Relaxed surfaces of Mo2ZnLi2O8 (R3)

Miller indices refer to the conventional cell with roughly a = 14.6 Å, c = 9.6 Å. A slab's termination, or an adsorbate's site, needn't be the most stable one. Unless it was free, the lattice is the bulk crystal's, which may come from another functional.

A (0001) slab (18 Li, 18 Mo, 72 O and 9 Zn atoms), relaxed in r2SCAN with the first 54 atoms held:
117
Lattice="14.5552 0 0 7.2776 12.6052 0 0 0 25.2998" pbc="T T F"
O 16.923 6.905 9.248
O 12.073 7.102 9.248
O 14.669 11.204 9.248
O 6.784 1.463 10.354
O 9.896 5.144 10.354
O 5.152 5.998 10.354
O 16.924 4.337 10.531
O 14.512 5.875 10.481
O 9.849 8.386 10.531
O 16.767 9.63 10.481
O 12.387 9.705 10.481
O 16.893 12.488 10.531
O 2.519 1.113 10.626
O 12.332 1.625 10.626
Zn 15.961 2.683 10.619
Mo 16.276 5.984 10.56
Mo 11.6 8.123 10.56
O 6.982 9.867 10.626
Zn 8.898 10.046 10.619
Mo 15.79 11.103 10.56
Zn 18.806 12.481 10.619
O 14.624 2.724 11.992
O 9.602 11.184 11.992
O 19.44 11.303 11.992
Mo 3.082 0.174 12.083
Li 6.071 1.486 12.135
Mo 12.863 2.582 12.083
O 12.19 4.212 12.053
Li 10.233 4.515 12.135
Li 13.304 5.796 12.06
Li 5.529 6.604 12.135
O 16.682 6.786 12.135
O 12.091 7.37 12.135
O 19.368 8.451 12.053
Li 17.439 8.624 12.06
Mo 5.888 9.849 12.083
Li 12.922 10.79 12.06
O 14.893 11.055 12.135
O 12.108 12.547 12.053
O 9.646 2.703 12.452
O 4.795 2.9 12.452
O 7.391 7.002 12.452
O 2.618 0.942 13.559
O 12.43 1.796 13.559
O 6.784 9.866 13.559
O 9.646 0.135 13.736
O 7.234 1.673 13.685
O 2.572 4.184 13.736
O 9.489 5.428 13.685
O 5.11 5.504 13.685
O 9.615 8.286 13.736
Mo 8.999 1.783 13.764
Mo 4.322 3.921 13.764
Mo 8.512 6.902 13.764
O 14.673 2.591 6.099
O 9.458 11.21 6.099
O 19.541 11.413 6.099
O 16.742 4.211 7.273
O 9.838 8.609 7.273
O 17.098 12.386 7.269
Mo 15.751 2.684 7.399
Mo 9.004 10.228 7.399
Mo 18.916 12.299 7.398
O 2.251 1.306 7.474
O 12.298 1.3 7.471
O 7.05 1.428 7.537
O 9.785 5.383 7.537
O 5.006 5.786 7.536
O 7.283 9.997 7.473
Zn 8.886 1.228 7.89
Zn 3.909 4.301 7.887
Zn 9.05 7.076 7.893
O 4.876 2.943 8.748
O 4.829 0.05 8.824
Li 2.9 0.192 8.817
Li 12.939 2.417 8.817
O 9.567 2.745 8.757
O 12.095 4.157 8.822
O 7.395 6.921 8.763
O 4.907 8.398 8.824
Li 5.995 9.997 8.818
Mo 5.875 1.479 8.874
Mo 10.334 4.345 8.875
Mo 5.627 6.78 8.877
O 14.834 2.752 9
Li 13.247 5.607 9.045
Li 17.629 8.667 9.045
Li 12.789 10.932 9.044
O 9.518 10.989 9
O 19.317 11.474 9
O 14.227 5.63 13.824
Zn 16.146 5.834 13.828
Zn 11.535 8.309 13.827
O 17.122 9.507 13.823
O 12.317 10.074 13.823
Zn 15.985 11.065 13.828
Li 6.028 1.615 15.121
Li 10.142 4.414 15.122
Li 5.663 6.575 15.123
Li 3.542 1.29 15.161
Li 11.669 2.423 15.162
O 9.633 2.581 15.232
O 4.697 2.974 15.233
O 16.828 6.956 15.221
O 7.504 7.051 15.232
O 12.162 7.157 15.221
Li 6.622 8.894 15.161
O 14.672 11.099 15.221
O 4.965 0.065 15.346
O 12.015 4.268 15.347
Mo 13.133 5.666 15.294
O 4.851 8.27 15.347
Mo 17.636 8.541 15.294
Mo 12.895 11.003 15.294
O 14.08 5.66 16.694
O 17.169 9.365 16.693
O 12.415 10.185 16.693

A (0001) slab (18 Li, 18 Mo, 72 O and 9 Zn atoms), relaxed in r2SCAN with the first 39 atoms held:
117
Lattice="14.5552 0 0 7.2776 12.6052 0 0 0 25.2998" pbc="T T F"
O 14.673 2.591 6.103
O 9.458 11.21 6.102
O 19.541 11.413 6.102
O 16.742 4.211 7.276
O 9.838 8.609 7.276
O 17.098 12.386 7.273
Mo 15.751 2.684 7.403
Mo 9.004 10.228 7.402
Mo 18.916 12.299 7.401
O 2.251 1.306 7.477
O 12.298 1.3 7.475
O 7.05 1.428 7.541
O 9.785 5.383 7.541
O 5.006 5.786 7.54
O 7.283 9.997 7.477
Zn 8.886 1.228 7.894
Zn 3.909 4.301 7.89
Zn 9.05 7.076 7.897
O 4.829 0.05 8.828
Li 2.9 0.192 8.821
Li 12.939 2.417 8.82
O 9.567 2.745 8.76
O 4.876 2.943 8.751
O 12.095 4.157 8.826
O 7.395 6.921 8.767
O 4.907 8.398 8.828
Li 5.995 9.997 8.822
Mo 5.875 1.479 8.877
Mo 10.334 4.345 8.879
Mo 5.627 6.78 8.881
O 14.834 2.752 9.003
Li 13.247 5.607 9.049
Li 17.629 8.667 9.048
Li 12.789 10.932 9.048
O 9.518 10.989 9.003
O 19.317 11.474 9.003
O 16.923 6.905 9.251
O 12.073 7.102 9.251
O 14.669 11.204 9.251
O 6.756 1.479 10.372
O 9.896 5.111 10.372
O 5.18 6.015 10.373
O 16.937 4.336 10.489
O 14.505 5.858 10.472
O 9.842 8.375 10.488
O 16.785 9.633 10.472
O 12.376 9.72 10.472
O 16.888 12.5 10.485
Zn 15.925 2.666 10.613
Mo 16.272 5.974 10.561
Mo 11.593 8.132 10.56
Zn 8.901 10.086 10.613
Mo 15.802 11.105 10.56
Zn 18.84 12.459 10.612
O 2.507 1.112 10.711
O 12.339 1.616 10.711
O 6.986 9.878 10.712
O 14.619 2.762 12.04
O 9.638 11.17 12.039
O 19.409 11.28 12.039
Mo 3.096 0.169 12.138
Li 6.086 1.552 12.129
Mo 12.861 2.598 12.138
O 12.164 4.22 12.097
Li 10.168 4.496 12.129
Li 13.284 5.794 12.093
Li 5.578 6.558 12.13
O 16.659 6.772 12.136
O 12.09 7.398 12.136
O 19.374 8.425 12.097
Li 17.451 8.607 12.093
Mo 5.875 9.84 12.139
Li 12.931 10.811 12.093
O 14.917 11.042 12.136
O 12.127 12.567 12.097
O 9.687 2.616 12.294
O 4.698 2.909 12.294
O 7.446 7.083 12.294
O 2.639 0.911 13.643
O 12.446 1.831 13.643
O 6.746 9.865 13.644
O 9.681 0.081 13.67
O 7.319 1.757 13.714
Mo 9.106 1.761 13.683
Mo 4.249 3.84 13.684
O 2.506 4.182 13.671
O 5.139 5.388 13.715
O 9.374 5.462 13.715
Mo 8.478 7.007 13.684
O 9.646 8.345 13.671
Zn 16.111 5.838 13.83
Zn 11.555 8.339 13.83
Zn 16 11.035 13.829
O 14.192 5.664 13.852
O 17.11 9.46 13.852
O 12.364 10.088 13.851
Li 6.068 1.598 15.098
O 9.767 2.585 15.12
O 4.632 2.854 15.12
Li 10.137 4.457 15.099
Li 5.627 6.551 15.099
O 7.433 7.167 15.121
Li 3.572 1.208 15.226
Li 11.722 2.49 15.226
Li 6.537 8.908 15.227
Mo 13.125 5.731 15.341
O 16.781 6.916 15.256
O 12.152 7.22 15.256
Mo 17.585 8.503 15.341
Mo 12.956 10.978 15.34
O 14.731 11.077 15.255
O 5.034 0.04 15.417
O 12.004 4.34 15.417
O 4.795 8.226 15.418
O 14.089 5.736 16.73
O 17.098 9.334 16.73
O 12.479 10.141 16.729

A (0001) slab (18 Li, 18 Mo, 72 O and 9 Zn atoms), relaxed in r2SCAN with the first 39 atoms held:
117
Lattice="14.5552 0 0 7.2776 12.6052 0 0 0 25.2998" pbc="T T F"
O 14.08 5.66 6.102
O 17.169 9.365 6.103
O 12.415 10.185 6.103
O 12.015 4.268 7.449
O 4.851 8.27 7.45
O 4.965 0.065 7.45
Mo 13.133 5.666 7.502
Mo 17.636 8.541 7.502
Mo 12.895 11.003 7.503
Li 3.542 1.29 7.636
Li 11.669 2.423 7.634
O 9.633 2.581 7.564
O 4.697 2.974 7.563
O 16.828 6.956 7.575
O 7.504 7.051 7.564
O 12.162 7.157 7.575
Li 6.622 8.894 7.635
O 14.672 11.099 7.575
Li 6.028 1.615 7.675
Li 10.142 4.414 7.674
Li 5.663 6.575 7.674
Mo 8.999 1.783 9.032
Mo 4.322 3.921 9.032
O 14.227 5.63 8.973
Zn 16.146 5.834 8.969
Mo 8.512 6.902 9.032
Zn 11.535 8.309 8.969
O 17.122 9.507 8.973
O 12.317 10.074 8.973
Zn 15.985 11.065 8.968
O 9.646 0.135 9.061
O 7.234 1.673 9.111
O 2.572 4.184 9.061
O 9.489 5.428 9.111
O 5.11 5.504 9.111
O 9.615 8.286 9.061
O 2.618 0.942 9.237
O 12.43 1.796 9.237
O 6.784 9.866 9.237
O 9.602 2.656 10.4
O 4.777 2.961 10.399
O 7.454 6.987 10.4
Mo 3.081 0.183 10.728
Li 6.054 1.551 10.694
Mo 12.857 2.577 10.728
O 12.165 4.201 10.748
Li 10.184 4.467 10.693
Li 13.265 5.785 10.712
Li 5.595 6.586 10.694
O 16.664 6.745 10.686
O 12.065 7.406 10.687
O 19.39 8.434 10.748
Li 17.468 8.595 10.712
Mo 5.896 9.846 10.728
Li 12.933 10.83 10.712
O 14.938 11.059 10.687
O 12.111 12.575 10.747
O 14.617 2.73 10.838
O 9.611 11.187 10.838
O 19.438 11.293 10.838
O 2.521 1.139 12.157
O 12.309 1.613 12.158
O 7.004 9.853 12.157
Zn 15.892 2.659 12.297
O 14.467 5.827 12.309
Mo 16.23 5.965 12.259
Mo 11.607 8.172 12.26
O 16.831 9.614 12.309
O 12.369 9.768 12.309
Zn 8.912 10.118 12.297
Mo 15.83 11.073 12.26
Zn 18.862 12.433 12.297
O 16.914 4.336 12.397
O 9.854 8.394 12.399
O 16.898 12.48 12.4
O 6.691 1.542 12.461
O 9.874 5.023 12.461
O 5.268 6.039 12.461
O 16.81 6.931 13.575
O 12.153 7.186 13.576
O 14.703 11.091 13.575
Li 13.229 5.632 13.764
Li 17.619 8.64 13.764
Li 12.818 10.937 13.764
O 14.798 2.706 13.898
O 9.499 11.043 13.899
O 19.371 11.463 13.899
O 4.831 0.042 13.998
Li 2.915 0.217 14.004
Mo 5.841 1.498 13.97
Li 12.91 2.416 14.004
O 12.102 4.162 13.998
Mo 10.337 4.308 13.969
Mo 5.657 6.798 13.969
O 4.9 8.4 13.998
Li 6.009 9.972 14.004
O 9.607 2.703 14.16
O 4.817 2.933 14.163
O 7.412 6.97 14.159
Zn 8.892 1.16 14.956
Zn 3.841 4.325 14.96
Zn 9.105 7.119 14.957
O 7.059 1.403 15.267
O 9.809 5.409 15.267
O 4.969 5.79 15.268
O 2.267 1.294 15.376
O 12.301 1.317 15.376
O 7.265 9.993 15.377
Mo 15.736 2.645 15.493
Mo 8.978 10.261 15.494
Mo 18.954 12.305 15.494
O 16.694 4.188 15.629
O 9.837 8.66 15.629
O 17.139 12.361 15.63
O 14.689 2.502 16.813
O 9.377 11.238 16.813
O 19.602 11.471 16.813

A (0001) slab with H2O added as an adsorbate (2 H, 18 Li, 18 Mo, 73 O and 9 Zn atoms), relaxed in r2SCAN with the first 39 atoms held:
120
Lattice="14.5552 0 0 7.2776 12.6052 0 0 0 25.2998" pbc="T T F"
O 14.08 5.66 6.102
O 17.169 9.365 6.103
O 12.415 10.185 6.103
O 12.015 4.268 7.449
O 4.851 8.27 7.45
O 4.965 0.065 7.45
Mo 13.133 5.666 7.502
Mo 17.636 8.541 7.502
Mo 12.895 11.003 7.503
Li 3.542 1.29 7.636
Li 11.669 2.423 7.634
O 9.633 2.581 7.564
O 4.697 2.974 7.563
O 16.828 6.956 7.575
O 7.504 7.051 7.564
O 12.162 7.157 7.575
Li 6.622 8.894 7.635
O 14.672 11.099 7.575
Li 6.028 1.615 7.675
Li 10.142 4.414 7.674
Li 5.663 6.575 7.674
Mo 8.999 1.783 9.032
Mo 4.322 3.921 9.032
O 14.227 5.63 8.973
Zn 16.146 5.834 8.969
Mo 8.512 6.902 9.032
Zn 11.535 8.309 8.969
O 17.122 9.507 8.973
O 12.317 10.074 8.973
Zn 15.985 11.065 8.968
O 9.646 0.135 9.061
O 7.234 1.673 9.111
O 2.572 4.184 9.061
O 9.489 5.428 9.111
O 5.11 5.504 9.111
O 9.615 8.286 9.061
O 2.618 0.942 9.237
O 12.43 1.796 9.237
O 6.784 9.866 9.237
O 9.605 2.661 10.396
O 4.787 2.963 10.397
O 7.451 6.994 10.398
Li 5.574 6.633 10.628
Li 6.056 1.533 10.696
Mo 12.868 2.541 10.744
Li 10.21 4.469 10.68
Li 13.252 5.767 10.691
O 16.78 6.728 10.664
O 11.945 7.365 10.696
O 19.386 8.474 10.744
Li 17.476 8.638 10.718
Mo 5.925 9.856 10.743
Li 12.917 10.85 10.723
O 14.892 11.091 10.658
Mo 3.039 0.207 10.755
O 12.192 4.172 10.789
O 12.063 12.592 10.774
O 14.629 2.686 10.865
O 9.59 11.198 10.914
O 19.504 11.325 10.881
O 14.588 5.699 12.144
O 2.471 1.212 12.151
O 12.302 1.573 12.164
Mo 16.322 5.977 12.237
O 12.484 9.653 12.238
O 7.033 9.794 12.175
Mo 15.773 11.119 12.242
O 5.132 6.079 12.335
Mo 11.7 8.088 12.325
O 16.801 9.675 12.265
Zn 18.791 12.409 12.323
O 6.721 1.326 12.442
Zn 15.882 2.761 12.354
O 9.883 5.166 12.375
Zn 8.945 10.105 12.381
O 16.841 12.527 12.358
O 2.53 4.375 12.576
O 9.94 8.371 12.757
O 12.463 7.001 13.43
O 16.685 7.051 13.536
Li 13.431 5.164 13.621
O 14.672 11.084 13.577
O 14.66 3.175 13.85
Li 17.555 8.75 13.767
Mo 5.793 1.329 13.911
Mo 5.58 6.778 13.864
O 19.129 11.374 13.935
Li 2.829 0.297 14.025
Li 12.866 2.404 13.965
O 4.754 2.762 13.967
O 11.952 4.074 14.012
Mo 10.255 4.566 13.964
O 7.335 6.999 14.01
O 19.357 8.364 13.997
Li 5.858 9.949 13.973
Li 12.777 10.731 13.97
O 9.297 11.174 13.958
O 12.023 12.51 13.967
O 9.224 3.172 14.374
Zn 3.749 4.256 14.51
Zn 9.09 7.5 14.513
Zn 8.773 1.502 15.086
O 4.922 5.662 15.075
O 9.993 5.914 15.086
O 12.119 9.332 15.122
O 1.917 1.398 15.237
O 12.775 1.121 15.3
O 6.927 1.313 15.289
H 12.675 8.612 15.434
O 6.992 10.223 15.405
Mo 15.592 2.886 15.456
H 11.225 9.16 15.506
Mo 18.997 12.353 15.508
O 16.764 4.247 15.573
Mo 8.7 10.494 15.566
O 10 0.284 15.661
O 9.553 8.885 15.726
O 14.591 2.901 16.819
O 9.074 11.496 16.873
O 19.396 11.45 16.878

A (0001) slab with H2O added as an adsorbate (2 H, 18 Li, 18 Mo, 73 O and 9 Zn atoms), relaxed in r2SCAN with the first 39 atoms held:
120
Lattice="14.5552 0 0 7.2776 12.6052 0 0 0 25.2998" pbc="T T F"
O 14.673 2.591 6.103
O 9.458 11.21 6.102
O 19.541 11.413 6.102
O 16.742 4.211 7.276
O 9.838 8.609 7.276
O 17.098 12.386 7.273
Mo 15.751 2.684 7.403
Mo 9.004 10.228 7.402
Mo 18.916 12.299 7.401
O 2.251 1.306 7.477
O 12.298 1.3 7.475
O 7.05 1.428 7.541
O 9.785 5.383 7.541
O 5.006 5.786 7.54
O 7.283 9.997 7.477
Zn 8.886 1.228 7.894
Zn 3.909 4.301 7.89
Zn 9.05 7.076 7.897
O 4.829 0.05 8.828
Li 2.9 0.192 8.821
Li 12.939 2.417 8.82
O 9.567 2.745 8.76
O 4.876 2.943 8.751
O 12.095 4.157 8.826
O 7.395 6.921 8.767
O 4.907 8.398 8.828
Li 5.995 9.997 8.822
Mo 5.875 1.479 8.877
Mo 10.334 4.345 8.879
Mo 5.627 6.78 8.881
O 14.834 2.752 9.003
Li 13.247 5.607 9.049
Li 17.629 8.667 9.048
Li 12.789 10.932 9.048
O 9.518 10.989 9.003
O 19.317 11.474 9.003
O 16.923 6.905 9.251
O 12.073 7.102 9.251
O 14.669 11.204 9.251
O 6.762 1.484 10.368
O 9.895 5.109 10.373
O 5.176 6.01 10.368
O 16.937 4.336 10.486
O 14.505 5.861 10.473
O 9.834 8.379 10.48
O 16.78 9.631 10.475
O 12.375 9.714 10.463
O 16.888 12.496 10.495
Zn 15.919 2.665 10.615
Mo 16.273 5.973 10.56
Mo 11.584 8.131 10.555
Zn 8.906 10.104 10.622
Mo 15.798 11.104 10.565
Zn 18.845 12.459 10.612
O 2.49 1.111 10.721
O 12.353 1.61 10.719
O 6.989 9.887 10.722
O 14.615 2.772 12.044
O 19.399 11.278 12.047
O 12.137 12.554 12.029
Mo 3.111 0.17 12.139
Li 6.081 1.549 12.12
Mo 12.86 2.602 12.146
O 12.177 4.23 12.097
Li 10.195 4.486 12.12
Li 13.285 5.803 12.095
Li 5.545 6.545 12.129
O 16.66 6.767 12.139
O 12.074 7.394 12.133
O 19.37 8.422 12.081
Li 17.45 8.601 12.097
Mo 5.867 9.839 12.139
Li 12.928 10.808 12.052
O 14.916 11.037 12.145
O 9.641 11.171 12.057
O 9.817 2.571 12.283
O 4.665 2.866 12.323
O 7.425 7.058 12.281
O 7.373 1.882 13.646
O 9.626 0.065 13.726
O 2.712 0.905 13.66
Mo 9.149 1.776 13.672
O 12.465 1.846 13.664
Mo 4.202 3.821 13.694
O 2.456 4.159 13.677
O 5.085 5.376 13.692
O 9.366 5.436 13.688
Mo 8.46 6.976 13.665
O 9.618 8.323 13.665
O 6.73 9.847 13.651
Zn 16.104 5.832 13.829
Zn 11.523 8.34 13.809
O 12.349 10.082 13.804
O 14.179 5.705 13.863
O 17.124 9.442 13.86
Zn 15.987 10.999 13.85
Li 6.119 1.766 15.018
O 5.28 0.116 15.097
O 9.798 2.602 15.115
Li 10.13 4.475 15.096
Li 5.61 6.498 15.09
O 7.417 7.119 15.106
Li 11.75 2.546 15.227
O 4.614 2.891 15.153
Li 6.519 8.858 15.207
O 16.75 6.909 15.271
O 12.168 7.293 15.275
O 14.731 10.854 15.302
Mo 12.961 11.01 15.252
Li 3.588 1.109 15.357
O 11.989 4.403 15.426
Mo 13.12 5.787 15.353
O 4.789 8.172 15.416
Mo 17.584 8.479 15.35
O 14.081 5.779 16.743
O 17.127 9.318 16.745
O 12.211 10.47 16.695
O 3.133 0.094 16.958
H 10.943 11.891 17.077
H 9.626 12.587 17.497

A (0001) slab with H2O added as an adsorbate (2 H, 18 Li, 18 Mo, 73 O and 9 Zn atoms), relaxed in r2SCAN with the first 39 atoms held:
120
Lattice="14.5552 0 0 7.2776 12.6052 0 0 0 25.2998" pbc="T T F"
O 14.673 2.591 6.103
O 9.458 11.21 6.102
O 19.541 11.413 6.102
O 16.742 4.211 7.276
O 9.838 8.609 7.276
O 17.098 12.386 7.273
Mo 15.751 2.684 7.403
Mo 9.004 10.228 7.402
Mo 18.916 12.299 7.401
O 2.251 1.306 7.477
O 12.298 1.3 7.475
O 7.05 1.428 7.541
O 9.785 5.383 7.541
O 5.006 5.786 7.54
O 7.283 9.997 7.477
Zn 8.886 1.228 7.894
Zn 3.909 4.301 7.89
Zn 9.05 7.076 7.897
O 4.829 0.05 8.828
Li 2.9 0.192 8.821
Li 12.939 2.417 8.82
O 9.567 2.745 8.76
O 4.876 2.943 8.751
O 12.095 4.157 8.826
O 7.395 6.921 8.767
O 4.907 8.398 8.828
Li 5.995 9.997 8.822
Mo 5.875 1.479 8.877
Mo 10.334 4.345 8.879
Mo 5.627 6.78 8.881
O 14.834 2.752 9.003
Li 13.247 5.607 9.049
Li 17.629 8.667 9.048
Li 12.789 10.932 9.048
O 9.518 10.989 9.003
O 19.317 11.474 9.003
O 16.923 6.905 9.251
O 12.073 7.102 9.251
O 14.669 11.204 9.251
O 6.756 1.481 10.372
O 9.897 5.11 10.372
O 5.178 6.013 10.371
O 16.938 4.336 10.488
O 14.506 5.86 10.472
O 9.839 8.371 10.485
O 16.783 9.631 10.472
O 12.373 9.72 10.472
O 16.891 12.497 10.487
Zn 15.924 2.666 10.612
Mo 16.273 5.974 10.561
Mo 11.591 8.131 10.559
Zn 8.905 10.087 10.612
Mo 15.802 11.105 10.56
Zn 18.844 12.456 10.616
O 2.503 1.109 10.716
O 12.353 1.608 10.711
O 6.99 9.874 10.715
O 14.631 2.752 12.05
O 9.64 11.165 12.043
O 19.42 11.281 12.046
Mo 3.098 0.166 12.139
Li 6.082 1.557 12.126
Mo 12.871 2.596 12.136
O 12.183 4.22 12.074
Li 10.195 4.479 12.13
Li 13.285 5.798 12.094
Li 5.546 6.558 12.127
O 16.658 6.772 12.137
O 12.092 7.4 12.136
O 19.366 8.428 12.09
Li 17.445 8.608 12.097
Mo 5.877 9.835 12.14
Li 12.937 10.816 12.094
O 14.924 11.041 12.14
O 12.128 12.567 12.09
O 9.701 2.609 12.271
O 4.677 2.902 12.29
O 7.406 7.111 12.308
O 2.648 0.903 13.65
O 12.443 1.846 13.645
O 9.354 5.463 13.646
O 9.649 8.338 13.636
O 6.749 9.844 13.647
O 9.673 0.097 13.684
O 7.31 1.779 13.688
Mo 9.098 1.78 13.668
Mo 4.24 3.84 13.679
O 2.499 4.187 13.673
O 5.139 5.385 13.702
Mo 8.481 7.004 13.658
Zn 16.097 5.84 13.832
Zn 11.561 8.348 13.823
Zn 16.017 11.043 13.833
O 14.179 5.698 13.858
O 17.125 9.463 13.862
O 12.363 10.098 13.854
Li 6.09 1.625 15.096
O 9.74 2.622 15.097
O 4.629 2.857 15.115
Li 5.644 6.532 15.086
Li 3.595 1.201 15.222
Li 11.677 2.556 15.187
O 7.476 7.145 15.157
Li 6.54 8.892 15.224
Li 10.014 4.56 15.288
Mo 13.101 5.76 15.342
O 16.778 6.917 15.256
O 12.135 7.261 15.283
Mo 17.599 8.493 15.342
Mo 12.968 10.98 15.342
O 14.744 11.04 15.261
O 5.074 0.053 15.412
O 11.972 4.386 15.396
O 4.81 8.198 15.409
H 8.593 6.302 16.382
O 9.295 5.7 16.699
O 14.05 5.737 16.742
O 17.133 9.321 16.74
O 12.468 10.156 16.732
H 9.891 6.242 17.221

A (0001) slab with H2O added as an adsorbate (2 H, 18 Li, 18 Mo, 73 O and 9 Zn atoms), relaxed in r2SCAN with the first 39 atoms held:
120
Lattice="14.5552 0 0 7.2776 12.6052 0 0 0 25.2998" pbc="T T F"
O 14.08 5.66 6.102
O 17.169 9.365 6.103
O 12.415 10.185 6.103
O 12.015 4.268 7.449
O 4.851 8.27 7.45
O 4.965 0.065 7.45
Mo 13.133 5.666 7.502
Mo 17.636 8.541 7.502
Mo 12.895 11.003 7.503
Li 3.542 1.29 7.636
Li 11.669 2.423 7.634
O 9.633 2.581 7.564
O 4.697 2.974 7.563
O 16.828 6.956 7.575
O 7.504 7.051 7.564
O 12.162 7.157 7.575
Li 6.622 8.894 7.635
O 14.672 11.099 7.575
Li 6.028 1.615 7.675
Li 10.142 4.414 7.674
Li 5.663 6.575 7.674
Mo 8.999 1.783 9.032
Mo 4.322 3.921 9.032
O 14.227 5.63 8.973
Zn 16.146 5.834 8.969
Mo 8.512 6.902 9.032
Zn 11.535 8.309 8.969
O 17.122 9.507 8.973
O 12.317 10.074 8.973
Zn 15.985 11.065 8.968
O 9.646 0.135 9.061
O 7.234 1.673 9.111
O 2.572 4.184 9.061
O 9.489 5.428 9.111
O 5.11 5.504 9.111
O 9.615 8.286 9.061
O 2.618 0.942 9.237
O 12.43 1.796 9.237
O 6.784 9.866 9.237
O 9.605 2.656 10.398
O 4.781 2.963 10.398
O 7.453 6.987 10.4
Mo 3.083 0.175 10.725
Li 6.063 1.553 10.685
Mo 12.869 2.582 10.721
O 12.184 4.209 10.722
Li 10.211 4.458 10.654
Li 13.269 5.791 10.718
Li 5.577 6.604 10.671
O 16.679 6.758 10.674
O 12.028 7.428 10.716
O 19.385 8.457 10.742
Li 17.464 8.614 10.72
Mo 5.902 9.858 10.732
Li 12.944 10.856 10.727
O 14.935 11.076 10.68
O 12.111 12.589 10.728
O 14.63 2.723 10.829
O 9.635 11.163 10.857
O 19.463 11.317 10.854
O 2.525 1.14 12.147
O 12.312 1.641 12.161
Mo 16.257 5.968 12.245
O 7.01 9.835 12.163
Zn 15.91 2.674 12.284
O 14.494 5.81 12.282
Mo 11.626 8.189 12.301
O 16.824 9.639 12.308
O 12.331 9.795 12.306
Zn 8.914 10.12 12.318
Mo 15.825 11.103 12.259
Zn 18.86 12.456 12.305
O 6.739 1.501 12.431
O 16.949 4.341 12.384
O 9.925 5.082 12.379
O 5.144 6.085 12.418
O 16.901 12.508 12.404
O 9.849 8.352 12.619
O 16.8 6.938 13.572
O 12.301 7.247 13.577
O 14.698 11.108 13.565
Li 13.318 5.638 13.786
Li 17.565 8.663 13.78
Mo 5.865 1.467 13.93
O 14.822 2.757 13.892
Mo 10.36 4.441 13.933
Mo 5.616 6.839 13.908
O 9.391 11.118 13.912
O 19.382 11.517 13.922
O 4.835 0.033 13.954
Li 2.926 0.241 13.993
Li 12.927 2.476 13.992
O 12.12 4.226 13.98
O 7.372 7.05 13.974
O 19.403 8.434 14.005
Li 5.977 9.995 14.036
Li 12.812 10.84 13.992
O 4.851 2.918 14.098
O 9.556 2.886 14.247
Zn 9.157 7.35 14.49
Zn 3.907 4.321 14.903
Zn 8.909 1.282 14.961
O 9.882 5.685 15.1
O 5.028 5.794 15.227
O 7.056 1.374 15.253
O 2.279 1.316 15.371
O 12.337 1.388 15.375
O 7.223 10.012 15.434
Mo 15.773 2.689 15.481
Mo 8.929 10.327 15.514
Mo 18.966 12.386 15.504
O 16.762 4.213 15.596
O 9.825 8.736 15.58
O 12.321 9.91 15.597
O 17.153 12.477 15.63
H 11.57 9.29 15.686
H 12.342 10.391 16.43
O 14.735 2.581 16.811
O 9.361 11.277 16.846
O 19.595 11.56 16.838

A (0001) slab with H2O added as an adsorbate (2 H, 18 Li, 18 Mo, 73 O and 9 Zn atoms), relaxed in r2SCAN with the first 39 atoms held:
120
Lattice="14.5552 0 0 7.2776 12.6052 0 0 0 25.2998" pbc="T T F"
O 14.673 2.591 6.103
O 9.458 11.21 6.102
O 19.541 11.413 6.102
O 16.742 4.211 7.276
O 9.838 8.609 7.276
O 17.098 12.386 7.273
Mo 15.751 2.684 7.403
Mo 9.004 10.228 7.402
Mo 18.916 12.299 7.401
O 2.251 1.306 7.477
O 12.298 1.3 7.475
O 7.05 1.428 7.541
O 9.785 5.383 7.541
O 5.006 5.786 7.54
O 7.283 9.997 7.477
Zn 8.886 1.228 7.894
Zn 3.909 4.301 7.89
Zn 9.05 7.076 7.897
O 4.829 0.05 8.828
Li 2.9 0.192 8.821
Li 12.939 2.417 8.82
O 9.567 2.745 8.76
O 4.876 2.943 8.751
O 12.095 4.157 8.826
O 7.395 6.921 8.767
O 4.907 8.398 8.828
Li 5.995 9.997 8.822
Mo 5.875 1.479 8.877
Mo 10.334 4.345 8.879
Mo 5.627 6.78 8.881
O 14.834 2.752 9.003
Li 13.247 5.607 9.049
Li 17.629 8.667 9.048
Li 12.789 10.932 9.048
O 9.518 10.989 9.003
O 19.317 11.474 9.003
O 16.923 6.905 9.251
O 12.073 7.102 9.251
O 14.669 11.204 9.251
O 6.754 1.48 10.373
O 9.896 5.111 10.371
O 5.178 6.013 10.371
O 16.937 4.335 10.488
O 14.507 5.86 10.471
O 9.84 8.373 10.489
O 16.781 9.633 10.473
O 12.375 9.717 10.473
O 16.89 12.499 10.488
Zn 15.92 2.664 10.614
Mo 16.274 5.973 10.56
Mo 11.591 8.13 10.561
Zn 8.899 10.088 10.61
Mo 15.801 11.107 10.562
Zn 18.844 12.457 10.613
O 2.497 1.105 10.717
O 12.352 1.608 10.709
O 6.985 9.883 10.716
O 14.624 2.76 12.05
O 9.641 11.159 12.044
O 19.408 11.28 12.045
Mo 3.093 0.162 12.141
Li 6.078 1.559 12.127
Mo 12.865 2.595 12.137
O 12.171 4.217 12.079
Li 10.173 4.465 12.122
Li 13.279 5.793 12.082
Li 5.541 6.564 12.13
O 16.665 6.774 12.134
O 12.091 7.395 12.137
O 19.36 8.431 12.092
Li 17.441 8.616 12.097
Mo 5.871 9.838 12.141
Li 12.932 10.811 12.095
O 14.921 11.047 12.141
O 12.125 12.565 12.096
O 9.693 2.593 12.273
O 4.664 2.896 12.291
O 7.4 7.13 12.301
O 2.637 0.899 13.649
O 12.437 1.838 13.642
O 9.304 5.42 13.621
O 6.737 9.857 13.65
O 9.655 0.109 13.725
O 7.298 1.793 13.699
Mo 9.087 1.794 13.685
Mo 4.232 3.833 13.682
O 2.492 4.19 13.68
O 5.133 5.376 13.706
Mo 8.459 6.977 13.662
O 9.653 8.291 13.678
O 14.183 5.724 13.838
Zn 16.106 5.849 13.826
Zn 11.565 8.323 13.831
O 12.358 10.077 13.848
Zn 16.003 11.051 13.84
O 17.11 9.47 13.858
Li 6.068 1.608 15.094
O 9.734 2.653 15.102
O 4.617 2.848 15.117
Li 5.622 6.525 15.099
O 7.442 7.133 15.146
Li 3.575 1.194 15.227
Li 11.67 2.542 15.189
Li 6.519 8.884 15.213
Li 10.041 4.599 15.266
Mo 13.123 5.747 15.332
O 16.749 6.932 15.262
O 12.116 7.236 15.318
Mo 17.581 8.504 15.342
Mo 12.949 10.966 15.339
O 14.725 11.031 15.265
O 5.05 0.036 15.405
O 12.008 4.368 15.36
O 4.789 8.195 15.405
H 8.866 6.541 16.425
H 10.403 6.706 16.505
O 9.692 6.049 16.553
O 14.085 5.7 16.721
O 17.121 9.339 16.737
O 12.446 10.138 16.725
